Relaxed structures: InAs/Al0.3125Ga0.6875Sb on AlSb(110)

Each layer is strained to the substrate's lattice, and an alloy is one quasirandom cell.

Bulk Al0.3125Ga0.6875Sb, strained in its (110) plane (5 Al, 11 Ga and 16 Sb atoms), relaxed in r2SCAN+rVV10:
32
Lattice="8.7186 0 0 0 12.33 0 0 0 8.6359" pbc="T T T"
Sb 2.182 4.64 1.087
Sb 6.537 4.628 1.076
Ga 4.364 6.161 1.083
Ga 8.714 6.162 1.083
Sb 2.179 10.784 1.071
Sb 6.54 10.772 1.081
Al 4.364 12.321 1.078
Al 8.714 12.325 1.078
Sb 0 1.562 3.238
Sb 4.359 1.553 3.246
Ga 2.182 3.092 3.24
Ga 6.537 3.088 3.239
Sb 4.37 7.699 3.24
Sb 8.708 7.703 3.243
Al 2.183 9.234 3.24
Ga 6.536 9.231 3.24
Al 8.714 0 5.398
Sb 2.18 4.642 5.39
Sb 6.539 4.631 5.398
Ga 4.364 6.161 5.398
Ga 8.714 6.161 5.399
Sb 2.188 10.794 5.405
Sb 6.531 10.782 5.394
Ga 4.365 12.328 5.399
Sb 4.37 1.549 7.55
Sb 8.707 1.557 7.557
Al 2.181 3.087 7.553
Ga 6.536 3.089 7.552
Sb -0.001 7.706 7.556
Sb 4.36 7.703 7.558
Ga 2.183 9.234 7.552
Ga 6.536 9.232 7.552

A superlattice of the two layers (10 Al, 32 As, 22 Ga, 32 In and 32 Sb atoms), relaxed in r2SCAN:
128
Lattice="8.7186 0 0 0 12.33 0 0 0 34.3374" pbc="T T T"
As 2.182 4.535 1.038
As 6.538 4.526 1.027
As 2.18 10.688 1.026
As 6.539 10.684 1.023
In 4.364 6.058 1.081
In 8.715 6.058 1.075
In 4.363 12.212 1.076
In 8.716 12.214 1.08
As 0 1.429 3.219
As 4.36 1.429 3.215
In 2.18 2.948 3.171
In 6.539 2.949 3.166
As 0 7.596 3.219
As 4.36 7.598 3.222
In 2.179 9.116 3.166
In 6.54 9.116 3.167
As 2.18 4.51 5.312
As 6.539 4.509 5.31
In 0 6.031 5.349
As 2.18 10.675 5.31
As 6.539 10.676 5.31
In 4.359 12.198 5.348
In 4.36 6.031 5.35
In 0 12.197 5.35
In 6.539 2.952 7.45
In 2.18 9.116 7.449
In 6.539 9.116 7.449
As 0 1.43 7.48
As 4.359 1.43 7.479
In 2.18 2.952 7.451
As 0 7.594 7.481
As 4.359 7.594 7.482
As 2.18 4.512 9.589
As 6.539 4.512 9.588
In 0 6.034 9.62
In 4.359 6.034 9.62
As 2.18 10.677 9.586
As 6.539 10.676 9.587
In 0 12.198 9.615
In 4.359 12.198 9.615
In 2.18 2.949 11.718
In 6.539 2.949 11.718
In 2.18 9.115 11.717
In 6.539 9.115 11.719
As 0 1.427 11.753
As 4.359 1.426 11.754
As 0 7.594 11.759
As 4.359 7.594 11.758
As 2.18 4.515 13.847
As 6.539 4.517 13.846
As 2.18 10.674 13.85
In 0 6.033 13.901
In 4.359 6.034 13.901
As 6.539 10.674 13.852
In 0 12.193 13.891
In 4.359 12.194 13.894
As 4.361 1.448 16.028
As 8.717 1.447 16.023
In 2.179 2.975 15.987
In 6.539 2.976 15.984
As 0 7.601 16.046
As 4.36 7.603 16.043
In 2.179 9.128 15.989
In 6.539 9.128 15.993
Al 4.361 0.117 18.086
Al 8.716 0.119 18.082
Ga 4.362 6.267 18.111
Ga 8.715 6.267 18.116
Sb 2.181 4.744 18.187
Sb 6.538 4.739 18.187
Sb 2.179 10.914 18.175
Sb 6.539 10.904 18.185
Sb 0 1.675 20.266
Sb 4.359 1.668 20.277
Ga 2.181 3.205 20.335
Ga 6.537 3.202 20.339
Sb 4.367 7.82 20.275
Sb 8.71 7.824 20.279
Al 2.182 9.36 20.328
Ga 6.536 9.353 20.329
Ga 4.365 0.116 22.437
Al 8.714 0.119 22.438
Ga 4.363 6.282 22.439
Ga 8.714 6.283 22.44
Sb 2.179 4.762 22.475
Sb 6.539 4.752 22.484
Sb 2.187 10.915 22.488
Sb 6.532 10.902 22.478
Sb 4.37 1.665 24.597
Sb 8.708 1.674 24.604
Al 2.181 3.204 24.635
Ga 6.536 3.207 24.636
Sb 0 7.826 24.604
Sb 4.359 7.822 24.606
Ga 2.182 9.354 24.633
Ga 6.536 9.351 24.633
Al 4.364 0.11 26.762
Al 8.714 0.114 26.764
Sb 6.537 4.746 26.795
Sb 2.182 4.756 26.804
Ga 4.364 6.279 26.766
Ga 8.714 6.279 26.765
Sb 2.179 10.905 26.789
Sb 6.54 10.892 26.798
Sb 0 1.68 28.923
Sb 4.359 1.673 28.926
Sb 4.368 7.818 28.921
Sb 8.71 7.821 28.923
Ga 2.181 3.211 28.966
Ga 6.537 3.208 28.964
Ga 6.536 9.348 28.962
Al 2.182 9.356 28.962
Ga 4.364 0.118 31.073
Al 8.716 0.12 31.08
Sb 6.539 4.745 31.132
Sb 2.18 4.752 31.129
Ga 4.362 6.277 31.071
Ga 8.716 6.278 31.07
Sb 2.188 10.914 31.134
Sb 6.532 10.904 31.119
Sb 4.364 1.659 33.222
Sb 8.714 1.67 33.233
Sb 0 7.83 33.213
Sb 4.359 7.824 33.218
Al 2.182 3.203 33.319
Ga 6.536 3.19 33.299
Ga 2.183 9.354 33.296
Ga 6.536 9.354 33.288
